Relaxed point defects in NbNO (I41md)

Each is one defect in a periodic cell, named by the atoms that it adds and removes. Nearby atoms may have rearranged, and its site needn't be the most stable one. Unless it was free, the lattice is the bulk crystal's, which may come from another functional.

Nb in place of one O atom (N18Nb19O17, charge +6, atomic moments summing to 0.9 μB), loosely relaxed in r2SCAN+rVV10:
54
Lattice="-5.8719 -5.8719 -5.1192 -5.8719 5.8719 -5.1192 5.8719 -5.8719 -5.1192" pbc="T T T"
Nb -5.9 -3.858 -12.665
O -3.919 -3.877 -12.519
O -7.852 -3.526 -12.425
N -1.923 -3.879 -10.805
N -1.946 -7.711 -10.719
N -5.882 -3.913 -10.722
Nb 0.065 -7.801 -10.167
Nb -3.903 -3.895 -10.227
Nb -7.832 -3.799 -10.201
Nb -3.775 -0.041 -10.216
Nb 0.018 -3.987 -10.089
Nb -7.549 -0.022 -10.08
O 0.072 -1.97 -10.042
Nb -0.224 0.165 -10.015
O -3.825 -5.884 -9.926
O -8.17 -1.885 -9.869
O -3.792 -1.947 -9.943
O -0.338 -9.701 -9.773
O -0.241 -5.903 -9.787
N -3.869 -3.885 -8.268
N 0.264 -7.778 -8.158
N -7.587 -3.898 -8.231
N -0.075 -3.91 -8.174
N -3.798 -0.044 -8.218
N -7.564 -0.032 -8.114
N -0.011 0.006 -8.049
Nb -3.658 -5.783 -7.862
Nb -0.025 -5.9 -7.644
Nb -3.894 -1.964 -7.589
Nb 0.035 -1.944 -7.55
Nb -7.903 1.849 -7.606
Nb -3.834 1.816 -7.586
Nb -7.783 -1.945 -7.533
O -5.83 2.068 -7.369
O 1.89 -5.536 -7.276
O 1.994 -2.183 -7.279
O -5.822 -2.111 -7.279
O -1.941 -2.112 -7.26
O -1.939 -5.995 -7.075
N -4.831 -5.865 -6.371
N 4.068 -6.13 -5.951
N -3.894 -1.876 -5.594
N 0.025 -1.925 -5.615
N -3.916 1.732 -5.632
N 0.121 -5.938 -5.547
Nb -1.933 -2.011 -5.11
Nb 1.996 -2.042 -5.119
O -2.155 -3.983 -4.782
O -2.027 -0.001 -4.795
O 2.241 -3.937 -4.717
N -1.671 -1.935 -3.07
N 1.629 -1.922 -3.063
Nb -2.227 0.15 -2.772
Nb -0.029 -1.74 -1.915

Nb in place of one N atom (N17Nb19O18, charge +2), loosely relaxed in r2SCAN+rVV10:
54
Lattice="-5.8719 -5.8719 -5.1192 -5.8719 5.8719 -5.1192 5.8719 -5.8719 -5.1192" pbc="T T T"
Nb -5.777 -3.841 -12.753
O -3.915 -7.657 -12.445
O -3.906 -4.141 -12.437
N -5.948 -3.968 -10.791
N -1.944 -7.839 -10.658
N -1.952 -3.863 -10.669
Nb -3.958 -3.918 -10.174
Nb 0.03 -3.904 -10.191
Nb 0.034 -7.873 -10.15
Nb -7.798 -0.032 -10.077
O -4.029 -1.942 -9.991
O -3.918 -5.873 -9.917
O 0.091 -5.864 -9.939
O 0.323 -1.909 -9.857
O 0.206 -9.846 -9.834
O -7.786 -1.97 -9.828
Nb -1.908 0.039 -8.476
N 0.062 -7.824 -8.203
N -3.926 -3.904 -8.221
N -0.092 -3.894 -8.225
N -4.132 0.002 -8.207
N -7.696 -0.02 -8.106
Nb -3.833 -5.858 -7.725
Nb -0.055 -5.835 -7.678
O -1.948 -1.829 -7.683
Nb 0.081 -2.013 -7.647
Nb -3.976 -1.95 -7.607
O -1.941 1.92 -7.642
Nb -3.968 1.967 -7.625
O -1.956 -6.088 -7.514
Nb -7.807 -1.944 -7.498
Nb -7.81 1.93 -7.533
O -5.839 -5.887 -7.293
O 1.906 -5.886 -7.322
O -5.879 -2.129 -7.258
O -5.888 2.065 -7.244
N -3.767 -5.734 -5.713
N -0.118 -5.669 -5.719
N -0.09 -1.955 -5.687
N -3.812 -1.913 -5.672
N -3.812 1.89 -5.676
N 3.932 -5.888 -5.406
Nb -5.688 -5.9 -5.272
Nb 1.814 -5.894 -5.188
Nb 1.887 -1.99 -5.038
Nb -1.961 -1.973 -4.884
Nb -1.957 1.934 -4.904
O 1.962 -3.925 -4.829
O -1.959 -3.906 -4.634
O -1.898 -0.009 -4.591
N 1.806 -1.958 -3.103
N -2.028 -1.946 -2.922
N -2.038 1.943 -2.94
Nb -1.969 -0.001 -2.338

Nb in place of one N atom (N17Nb19O18, charge +4), loosely relaxed in r2SCAN+rVV10:
54
Lattice="-5.8719 -5.8719 -5.1192 -5.8719 5.8719 -5.1192 5.8719 -5.8719 -5.1192" pbc="T T T"
Nb -5.737 -3.732 -12.614
O -3.957 -7.557 -12.466
O -7.796 -3.894 -12.528
O -3.915 -4.299 -12.415
N -1.94 -7.906 -10.713
N -5.883 -3.864 -10.66
N -1.959 -3.71 -10.74
Nb 0.021 -7.904 -10.153
Nb -0.008 -3.959 -10.219
Nb -7.811 -3.929 -10.05
Nb -3.867 -3.945 -10.134
Nb -7.808 -0.039 -10.126
O -4.064 -1.929 -9.962
O -3.826 -5.896 -9.891
O -0.018 -5.919 -9.944
O -7.964 -1.966 -9.878
O 0.346 -1.962 -9.887
O -0.214 -10.057 -9.585
Nb -1.804 0.354 -8.647
N 0.189 -7.803 -8.215
N -3.704 -3.882 -8.182
N -0.241 -3.899 -8.241
N -7.682 -0.036 -8.172
N -3.936 0.031 -8.222
Nb -3.786 -5.849 -7.688
Nb 0.029 -2.013 -7.682
Nb -0.057 -5.801 -7.649
Nb -3.983 -1.955 -7.59
O -1.886 -1.403 -7.591
Nb -7.853 1.91 -7.609
Nb -4.007 2.014 -7.555
Nb -7.871 -1.949 -7.538
O -1.932 -6.289 -7.377
O -5.822 -5.88 -7.364
O 1.905 -5.865 -7.345
O -5.861 -1.977 -7.346
O -5.908 1.839 -7.285
N -3.806 -5.604 -5.706
N -0.082 -5.559 -5.689
N -3.866 -2.083 -5.661
N -0.05 -2.12 -5.692
N -3.883 1.908 -5.627
N 3.916 -5.995 -5.536
Nb -5.685 -6.015 -5.345
Nb 1.796 -5.92 -5.178
Nb 1.89 -2.027 -5.029
Nb -1.928 -1.986 -4.931
O 2.237 -3.96 -4.716
O -2.054 -3.915 -4.653
O -2.024 -0.022 -4.677
N 1.738 -1.96 -3.093
N -1.947 -1.965 -2.983
N -1.958 1.947 -2.975
Nb -1.972 -0.018 -2.419

Nb in place of one N atom (N17Nb19O18, charge +6, atomic moments summing to 1.7 μB), loosely relaxed in r2SCAN+rVV10:
54
Lattice="-5.8719 -5.8719 -5.1192 -5.8719 5.8719 -5.1192 5.8719 -5.8719 -5.1192" pbc="T T T"
Nb -5.745 -3.603 -12.623
O -3.957 -7.534 -12.41
O -3.938 -4.204 -12.388
N -1.929 -7.992 -10.722
N -5.903 -3.739 -10.672
N -1.951 -3.667 -10.74
Nb -3.888 -3.896 -10.171
Nb -7.818 -3.918 -10.068
Nb -7.817 -0.025 -10.09
O -0.047 -5.811 -10.028
O -3.875 -5.865 -9.916
O -4.038 -1.905 -9.918
O -8.03 -1.951 -9.84
O 0.291 -1.888 -9.763
O -0.09 -10.443 -9.267
Nb -1.773 0.117 -8.557
N 0.193 -7.771 -8.317
N -0.091 -3.945 -8.257
N -3.754 -3.884 -8.201
N -3.807 0.015 -8.226
N -7.818 -3.925 -8.109
N -7.709 -0.018 -8.146
Nb -3.768 -5.834 -7.749
Nb -0.054 -5.827 -7.66
Nb -7.888 -1.956 -7.571
Nb -3.989 -1.997 -7.613
O -1.885 -1.63 -7.574
Nb -7.864 1.935 -7.6
Nb -4.005 2.029 -7.587
Nb 0.064 -2.156 -7.525
O -1.925 -6.231 -7.449
O -5.825 -5.91 -7.4
O -5.88 -1.898 -7.355
O -1.886 1.782 -7.43
O 1.92 -5.91 -7.302
O -5.894 1.85 -7.32
N -3.803 -5.652 -5.747
N -0.1 -5.667 -5.699
N -3.892 -2.076 -5.677
N -3.888 2.003 -5.658
N -0.057 -2.147 -5.596
N 3.926 -5.929 -5.506
Nb -5.642 -6.023 -5.436
Nb 1.777 -5.883 -5.192
Nb -5.857 -1.775 -5.169
Nb -5.869 2.059 -5.14
Nb 1.942 -2.006 -5.027
Nb -1.966 -1.985 -4.912
O 2.042 -3.954 -4.769
O -2.118 -3.921 -4.663
O -2.068 -0.006 -4.691
N 1.854 -1.962 -3.082
N -1.953 -1.954 -2.981
Nb -1.989 0.009 -2.426

Nb in place of one N atom (N17Nb19O18, charge +8), loosely relaxed in r2SCAN+rVV10:
54
Lattice="-5.8719 -5.8719 -5.1192 -5.8719 5.8719 -5.1192 5.8719 -5.8719 -5.1192" pbc="T T T"
Nb -5.727 -3.586 -12.614
O -3.921 -7.736 -12.392
O -3.942 -4.233 -12.431
N -1.929 -3.689 -10.77
N -1.929 -7.98 -10.717
N -5.92 -3.743 -10.706
Nb -3.854 -3.901 -10.189
Nb -7.816 -3.915 -10.058
Nb -7.799 -0.03 -10.066
O -0.009 -5.981 -10.046
O -3.965 -5.89 -9.93
O -4.094 -1.932 -9.93
O -8.016 -1.957 -9.849
O -0.06 -9.923 -9.603
O 0.015 -0.825 -8.882
Nb -1.895 0.019 -8.566
N -0.011 -3.924 -8.407
N -3.776 -0.065 -8.255
N 0.247 -7.731 -8.237
N -3.717 -3.922 -8.224
N -7.744 -3.936 -8.127
N -7.702 -0.036 -8.127
Nb -3.804 -5.897 -7.81
Nb -0.077 -5.815 -7.718
O -1.935 -6.132 -7.565
Nb -3.961 -2.098 -7.579
Nb -7.83 -1.965 -7.578
Nb -7.873 1.943 -7.638
Nb -4.002 2.048 -7.621
Nb 0.101 -2.268 -7.48
O -1.839 1.671 -7.522
O -5.841 -5.878 -7.355
O -1.877 -1.635 -7.417
O -5.878 1.78 -7.403
O 1.938 -5.859 -7.27
O -5.849 -1.964 -7.315
N -0.135 -5.644 -5.751
N -3.781 -5.769 -5.749
N -3.884 -2.172 -5.65
N -3.924 2.114 -5.681
N -0.039 -2.205 -5.555
N 3.903 -5.908 -5.455
Nb -5.589 -5.703 -5.422
Nb -5.863 1.706 -5.264
Nb 1.71 -5.911 -5.24
Nb -5.833 -2.083 -5.132
Nb 1.985 -2.043 -5.067
Nb -1.94 -1.982 -4.94
O 1.967 -3.993 -4.739
O -2.152 -3.932 -4.661
O -2.179 -0.013 -4.681
N 1.908 -1.985 -3.087
N -1.885 -1.95 -2.991
Nb -2.008 -0.012 -2.472

Nb in place of one N atom (N17Nb19O18, charge +5, atomic moments summing to 0.7 μB), loosely relaxed in r2SCAN+rVV10:
54
Lattice="-5.8719 -5.8719 -5.1192 -5.8719 5.8719 -5.1192 5.8719 -5.8719 -5.1192" pbc="T T T"
Nb -5.76 -3.648 -12.627
O -7.794 -3.893 -12.51
O -3.958 -7.583 -12.447
O -3.953 -4.295 -12.414
N -1.915 -7.908 -10.717
N -5.888 -3.819 -10.663
N -1.978 -3.706 -10.73
Nb -4.066 -0.076 -10.302
Nb -0.028 -3.848 -10.247
Nb -3.9 -3.978 -10.145
Nb -7.8 -0.035 -10.112
O -0.033 -5.853 -9.985
O -4.039 -1.942 -9.97
O -3.814 -5.929 -9.913
O -7.968 -1.96 -9.857
O 0.28 -1.903 -9.82
O -0.166 -10.176 -9.485
Nb -1.833 0.35 -8.654
N 0.209 -7.771 -8.252
N -3.712 -3.906 -8.193
N -0.188 -3.907 -8.231
N -7.667 -0.037 -8.153
N -3.963 0.021 -8.228
Nb -3.768 -5.874 -7.71
Nb -0.055 -5.798 -7.631
Nb 0.04 -2.096 -7.595
Nb -3.966 -1.978 -7.606
Nb -7.862 -1.949 -7.553
O -1.85 -1.396 -7.642
Nb -7.884 1.906 -7.595
Nb -4.012 1.995 -7.552
O -1.92 -6.31 -7.395
O -5.824 -5.856 -7.39
O 1.9 -5.886 -7.348
O -5.849 -2.008 -7.341
O -5.924 1.87 -7.275
N -3.803 -5.665 -5.726
N -0.085 -5.547 -5.684
N -3.844 -2.045 -5.684
N -0.053 -2.208 -5.647
N -3.898 1.941 -5.619
N 3.916 -5.986 -5.549
Nb -5.693 -5.983 -5.411
Nb -5.841 -1.862 -5.097
Nb 1.923 -2.065 -5.021
Nb -1.94 -1.996 -4.894
Nb -1.948 1.946 -4.938
O 2.337 -3.986 -4.684
O -1.997 -0.022 -4.695
O -2.129 -3.929 -4.641
N 1.72 -1.979 -3.1
N -1.957 -1.97 -2.965
N -1.976 1.945 -2.981
Nb -1.988 -0.004 -2.429

Nb in place of one N atom (N17Nb19O18, charge +7, atomic moments summing to 0.9 μB), loosely relaxed in r2SCAN+rVV10:
54
Lattice="-5.8719 -5.8719 -5.1192 -5.8719 5.8719 -5.1192 5.8719 -5.8719 -5.1192" pbc="T T T"
O -5.87 -4.904 -14.128
Nb -5.761 -3.626 -12.59
O -3.964 -7.577 -12.426
O -3.928 -4.159 -12.351
N -1.917 -7.961 -10.741
N -1.941 -3.645 -10.73
N -5.9 -3.683 -10.648
Nb -3.862 -3.867 -10.172
Nb -7.824 -3.889 -10.073
Nb -7.841 0.003 -10.088
O -0.055 -5.795 -10.022
O -3.91 -5.842 -9.93
O -3.995 -1.871 -9.901
O -8.049 -1.925 -9.832
O 0.187 -1.88 -9.642
Nb -1.878 0.12 -8.592
N 0.173 -7.845 -8.395
N -0.016 -4.035 -8.235
N -3.668 -3.864 -8.195
N -3.833 0.062 -8.232
N -7.701 0 -8.136
Nb -3.79 -5.81 -7.757
Nb -0.079 -5.927 -7.68
O -1.766 -1.557 -7.653
Nb -3.978 -1.992 -7.637
Nb -7.88 -1.925 -7.594
Nb -7.868 1.958 -7.601
Nb -4.014 2.073 -7.579
O -1.952 -6.262 -7.452
Nb 0.112 -2.306 -7.488
O -5.83 -5.888 -7.421
O -5.861 -1.947 -7.396
O -1.905 1.792 -7.43
O 1.908 -5.992 -7.309
O -5.899 1.86 -7.296
N -3.834 -5.67 -5.756
N -0.129 -5.692 -5.717
N -3.854 -2.011 -5.715
N -0.058 -2.205 -5.578
N -3.904 2.078 -5.647
N 3.934 -5.856 -5.526
Nb -5.665 -6.076 -5.447
Nb 1.749 -5.859 -5.243
Nb -5.833 -1.735 -5.23
Nb -5.867 2.06 -5.15
Nb 1.97 -1.985 -5.031
Nb -1.944 -1.964 -4.888
O 2.042 -3.946 -4.784
O -2.184 -3.906 -4.651
O -2.068 0.017 -4.707
N 1.845 -1.945 -3.096
N -1.913 -1.937 -2.971
N -1.97 1.966 -2.998
Nb -1.995 0.044 -2.447

O in place of one N atom (N39Nb40O41, charge +1), loosely relaxed in r2SCAN+rVV10:
120
Lattice="-11.7438 -3.9146 0 -3.9146 11.7438 0 -7.8292 3.9146 -10.2384" pbc="T T T"
Nb -19.575 3.908 -10.132
Nb -15.668 3.905 -10.125
Nb -11.767 3.907 -10.138
Nb -19.57 7.824 -10.122
Nb -15.655 7.822 -10.124
Nb -11.741 7.819 -10.123
Nb -19.537 11.736 -10.136
Nb -15.638 11.739 -10.125
Nb -11.733 11.737 -10.129
O -15.646 1.954 -9.97
O -15.649 5.87 -9.953
O -11.734 5.877 -9.968
O -19.566 9.781 -9.968
O -15.654 9.789 -9.952
O -15.655 13.704 -9.97
O -19.565 1.923 -9.869
O -19.568 5.856 -9.935
O -11.732 9.802 -9.934
O -11.728 13.735 -9.87
N -15.687 3.907 -8.192
N -11.792 3.917 -8.21
O -7.833 3.914 -8.223
N -19.595 7.835 -8.187
N -15.658 7.83 -8.19
N -11.727 7.823 -8.187
N -7.834 7.819 -8.174
N -19.521 11.743 -8.209
N -15.629 11.754 -8.191
N -11.744 11.755 -8.172
Nb -15.665 1.954 -7.574
Nb -11.751 1.968 -7.573
Nb -19.576 5.884 -7.553
Nb -15.658 5.874 -7.573
Nb -11.744 5.87 -7.571
Nb -7.833 5.907 -7.573
Nb -19.583 9.793 -7.572
Nb -15.667 9.791 -7.574
Nb -11.749 9.777 -7.552
Nb -11.752 13.67 -7.569
O -17.624 1.852 -7.416
O -13.703 1.953 -7.393
O -9.781 2.054 -7.411
O -9.779 5.765 -7.411
O -17.619 5.87 -7.397
O -13.701 5.858 -7.399
O -17.617 9.785 -7.396
O -13.7 9.774 -7.397
O -9.788 9.777 -7.392
O -9.795 13.799 -7.413
N -7.829 1.919 -5.639
N -15.663 1.971 -5.64
N -11.74 1.951 -5.639
N -15.653 5.875 -5.639
N -11.737 5.886 -5.637
N -7.825 5.918 -5.642
N -19.577 9.778 -5.639
N -15.66 9.794 -5.639
N -11.746 9.776 -5.623
N -7.823 9.804 -5.624
Nb -13.699 1.95 -5.015
Nb -9.787 1.952 -5.008
Nb -5.869 1.952 -5.008
Nb -17.602 5.864 -5.011
Nb -13.697 5.865 -5.016
Nb -9.781 5.863 -5.01
Nb -5.868 5.863 -5.009
Nb -17.612 9.78 -5.017
Nb -13.707 9.781 -5.011
Nb -9.782 9.78 -5.004
O -13.72 -0.002 -4.832
O -9.786 -0.005 -4.837
O -13.693 3.913 -4.832
O -9.752 3.911 -4.835
O -5.909 3.915 -4.835
O -17.61 7.83 -4.822
O -13.711 7.825 -4.823
O -9.776 7.826 -4.839
O -5.873 7.831 -4.834
O -9.8 11.742 -4.839
N -13.678 -1.958 -3.077
N -13.691 1.956 -3.076
N -9.8 1.954 -3.074
N -5.857 1.961 -3.075
N -13.708 5.871 -3.077
N -9.782 5.866 -3.076
N -5.851 5.873 -3.074
N -13.719 9.782 -3.074
N -9.778 9.785 -3.073
N -5.835 9.79 -3.074
Nb -13.71 0.004 -2.453
Nb -9.801 0.001 -2.454
Nb -5.895 0.007 -2.459
Nb -13.691 3.916 -2.453
Nb -13.663 7.829 -2.464
Nb -9.758 7.829 -2.459
Nb -5.853 7.837 -2.456
Nb -5.904 11.752 -2.463
Nb -9.783 3.914 -2.445
Nb -5.873 3.924 -2.445
O -11.748 -0.024 -2.251
O -7.84 -0.011 -2.292
O -15.645 3.905 -2.253
O -11.741 3.906 -2.271
O -7.825 3.897 -2.273
O -3.91 3.899 -2.271
O -11.73 7.822 -2.296
O -7.809 7.82 -2.288
O -7.833 11.727 -2.296
O -15.652 7.82 -2.173
N -9.792 -0.007 -0.513
N -5.881 0.016 -0.525
N -1.962 0.012 -0.518
N -13.697 3.93 -0.51
N -9.783 3.913 -0.509
N -5.865 3.938 -0.509
N -1.952 3.918 -0.51
N -13.683 7.835 -0.519
N -9.764 7.831 -0.524
N -5.854 7.857 -0.513
Nb -15.651 7.822 -0.011

N in place of one O atom (N41Nb40O39, charge -1), loosely relaxed in r2SCAN+rVV10:
120
Lattice="-11.7438 -3.9146 0 -3.9146 11.7438 0 -7.8292 3.9146 -10.2384" pbc="T T T"
Nb -15.655 7.824 -10.234
Nb -19.566 3.913 -10.127
Nb -15.656 3.919 -10.132
Nb -11.74 3.907 -10.132
Nb -7.824 3.911 -10.127
Nb -19.581 7.828 -10.135
Nb -11.726 7.827 -10.137
Nb -19.569 11.742 -10.127
Nb -15.651 11.731 -10.121
Nb -11.74 11.743 -10.116
O -15.649 1.967 -9.961
O -15.661 13.699 -9.964
O -19.56 1.962 -9.945
O -19.548 5.878 -9.933
O -15.647 5.885 -9.932
O -11.737 5.874 -9.945
O -19.593 9.795 -9.94
O -15.653 9.782 -9.93
O -11.713 9.792 -9.925
O -11.746 13.705 -9.948
N -15.654 0.012 -8.193
N -15.664 3.923 -8.199
N -11.74 3.908 -8.198
N -7.823 3.917 -8.19
N -19.568 7.833 -8.186
N -15.653 7.825 -8.22
N -11.743 7.823 -8.188
N -7.832 7.827 -8.186
N -15.644 11.741 -8.189
N -11.734 11.752 -8.176
Nb -11.743 1.947 -7.571
Nb -15.658 1.973 -7.578
Nb -19.572 5.877 -7.567
Nb -15.659 5.909 -7.591
Nb -11.747 5.871 -7.575
Nb -7.83 5.873 -7.564
Nb -15.656 9.745 -7.597
Nb -19.57 9.789 -7.571
Nb -11.743 9.782 -7.571
Nb -11.742 13.706 -7.55
O -17.616 1.953 -7.386
O -13.701 1.96 -7.398
O -9.784 1.967 -7.39
O -17.613 5.849 -7.387
O -13.701 5.838 -7.389
O -9.788 5.853 -7.385
O -17.609 9.811 -7.399
O -13.696 9.799 -7.396
O -9.783 9.78 -7.393
O -9.781 13.717 -7.39
N -11.748 1.946 -5.635
N -15.656 1.966 -5.641
N -7.825 1.966 -5.618
N -15.654 5.9 -5.639
N -11.744 5.88 -5.637
N -7.828 5.864 -5.627
N -15.65 9.745 -5.646
N -19.561 9.774 -5.636
N -11.739 9.77 -5.634
N -7.826 9.79 -5.631
Nb -13.706 1.943 -5.011
Nb -9.793 1.948 -5.001
Nb -5.853 1.945 -5.002
Nb -17.604 5.857 -5.012
Nb -13.706 5.862 -5.011
Nb -9.795 5.86 -5.01
Nb -5.868 5.857 -5.011
Nb -17.595 9.769 -5.015
Nb -13.7 9.776 -5.015
Nb -9.782 9.774 -5.009
O -9.782 -0.011 -4.85
O -13.696 -0.012 -4.834
O -13.692 3.906 -4.825
O -9.8 3.909 -4.827
O -5.844 3.91 -4.828
O -17.635 7.818 -4.833
O -13.677 7.819 -4.825
O -9.77 7.822 -4.835
O -5.867 7.822 -4.836
O -9.799 11.734 -4.848
N -13.662 -1.973 -3.081
N -13.729 1.941 -3.079
N -9.826 1.939 -3.079
N -5.819 1.94 -3.08
N -13.696 5.864 -3.073
N -9.804 5.873 -3.075
N -5.852 5.872 -3.076
N -13.698 9.782 -3.079
N -9.781 9.782 -3.075
N -5.854 9.777 -3.075
Nb -13.724 0 -2.454
Nb -9.801 0.004 -2.457
Nb -5.876 0.009 -2.456
Nb -13.668 3.913 -2.45
Nb -13.695 7.828 -2.452
Nb -5.871 11.746 -2.453
Nb -9.725 3.927 -2.445
Nb -5.918 3.93 -2.444
Nb -9.774 7.829 -2.447
Nb -5.848 7.83 -2.446
O -11.744 -0.038 -2.259
O -7.829 -0.003 -2.282
O -15.651 3.884 -2.254
O -15.651 7.8 -2.268
O -11.738 7.818 -2.272
O -7.82 7.8 -2.271
O -7.822 11.707 -2.272
O -11.763 3.825 -2.244
N -7.824 3.781 -2.23
O -3.887 3.809 -2.237
N -9.777 0.027 -0.519
N -5.869 0.03 -0.52
N -1.952 0.022 -0.514
N -13.709 3.943 -0.504
N -9.809 3.995 -0.499
N -5.838 3.998 -0.498
N -1.936 3.955 -0.507
N -13.696 7.848 -0.514
N -9.781 7.83 -0.513
N -5.869 7.834 -0.507
